Relaxed structures from a DFT study of one Ni atom on free-standing monolayer h-BN with a single B vacancy

They can include metastable forms and reference structures, such as a clean host or a free molecule. Learned potentials proposed many of the starting structures, and made any amorphous part.

A slab (B35N36Ni, net moment 1 μB), relaxed in r2SCAN+rVV10:
72
Lattice="14.9964 0 0 -7.4982 12.9873 0 0 0 14" pbc="T T F"
B 7.497 0.003 6.229
B -0.002 8.651 6.234
N -0.002 10.094 6.203
B -1.247 10.819 6.234
B 1.244 10.819 6.231
N -1.242 12.264 6.233
N 1.239 12.264 6.23
B 5.019 0.002 6.347
B 9.974 0.001 6.342
N 7.497 1.448 6.261
B 6.251 2.171 6.312
B 8.744 2.171 6.31
N 6.25 3.615 6.335
N 8.744 3.615 6.334
B 7.497 4.339 6.343
N -2.502 5.768 6.343
N -0.001 5.762 6.343
N 2.499 5.768 6.343
B -1.251 6.486 6.311
B 1.248 6.486 6.311
B 3.749 6.493 6.344
B 11.245 6.493 6.345
N -3.749 7.935 6.343
N -1.25 7.928 6.258
N 1.247 7.928 6.256
N 3.746 7.935 6.34
B -2.498 8.653 6.293
B 2.495 8.652 6.29
N -2.494 10.095 6.294
N 2.49 10.095 6.29
N 5.006 1.446 6.372
N 9.988 1.446 6.368
N 3.754 3.608 6.42
N 11.241 3.608 6.418
B 2.505 4.328 6.424
B 5.002 4.335 6.366
B 9.993 4.334 6.365
B 12.49 4.328 6.423
N 5.001 5.779 6.364
N 7.497 5.782 6.386
N 9.993 5.779 6.364
B 6.25 6.507 6.404
B 8.744 6.507 6.405
B -4.995 8.658 6.449
B 4.992 8.658 6.445
B -3.732 10.817 6.441
B 3.729 10.817 6.435
B 3.759 2.165 6.485
B 11.236 2.164 6.482
N -1.257 3.607 6.519
N 1.255 3.608 6.519
B -0.001 4.322 6.464
N 6.25 7.95 6.48
N 8.744 7.951 6.482
N -4.981 10.095 6.541
N 4.978 10.094 6.536
N -3.706 12.261 6.477
N 3.703 12.26 6.471
B 7.497 8.683 6.574
N 2.524 1.441 6.687
N 12.47 1.44 6.685
B 1.277 2.173 6.728
B 13.717 2.172 6.727
N 7.497 10.125 6.777
B -6.209 10.816 6.822
B 6.205 10.815 6.819
B -4.92 12.974 6.773
B 4.917 12.973 6.77
N 0 1.563 6.983
N -6.043 12.203 7.153
N 6.039 12.201 7.15
Ni -0.002 0.01 7.797

A slab (B35N36Ni, net moment 1 μB), relaxed in r2SCAN+rVV10:
72
Lattice="14.9964 0 0 -7.4982 12.9873 0 0 0 14" pbc="T T F"
N 2.5 5.781 6.236
B 1.247 6.499 6.236
B 3.749 6.492 6.232
N 1.242 7.941 6.206
N 3.741 7.93 6.231
B -0.008 8.663 6.237
B 2.493 8.657 6.234
N 6.253 3.606 6.342
B 5.003 4.328 6.319
B 7.504 4.324 6.345
N -2.502 5.776 6.337
N -0.004 5.783 6.293
N 5 5.769 6.265
N 7.501 5.766 6.333
B -1.255 6.5 6.29
B 6.25 6.487 6.311
B 11.245 6.493 6.34
N -3.755 7.938 6.34
N -1.258 7.943 6.258
B 4.988 8.638 6.339
B -2.508 8.663 6.311
N -2.51 10.107 6.347
N -0.01 10.105 6.262
N 2.489 10.099 6.291
B -1.258 10.827 6.317
B 1.242 10.823 6.294
N 1.246 12.266 6.345
B 4.998 0.006 6.434
B 7.496 0.001 6.352
N 4.999 1.448 6.431
N 7.503 1.443 6.371
B 6.252 2.165 6.375
B 8.758 2.16 6.406
N 3.753 3.613 6.38
N 8.755 3.602 6.386
B -2.499 4.335 6.442
B 0.002 4.349 6.439
B 2.509 4.348 6.352
B 10.005 4.321 6.401
N 10 5.766 6.36
B 8.749 6.487 6.361
N 6.245 7.927 6.364
N 8.744 7.93 6.413
B 9.992 8.653 6.419
B 3.735 10.811 6.431
N -1.255 12.269 6.352
B 2.496 12.983 6.445
N 10.009 1.439 6.479
B 3.751 2.174 6.495
N -1.249 3.63 6.536
N 1.265 3.65 6.48
N 11.256 3.599 6.476
B 7.491 8.647 6.475
N -5.003 10.094 6.517
N 4.971 10.066 6.464
B -3.757 10.826 6.468
N -3.749 12.271 6.527
N 3.734 12.254 6.531
B 11.267 2.153 6.569
B 2.517 0.02 6.735
N 2.506 1.466 6.697
N 7.482 10.079 6.674
B 8.74 10.792 6.722
N 12.517 1.433 6.771
B -1.237 2.208 6.822
B 1.273 2.243 6.782
B 6.197 10.76 6.756
B 4.972 12.958 6.808
N -6.149 12.202 6.984
N 6.093 12.12 7.128
N 0.043 1.659 7.164
Ni 7.501 12.979 7.794
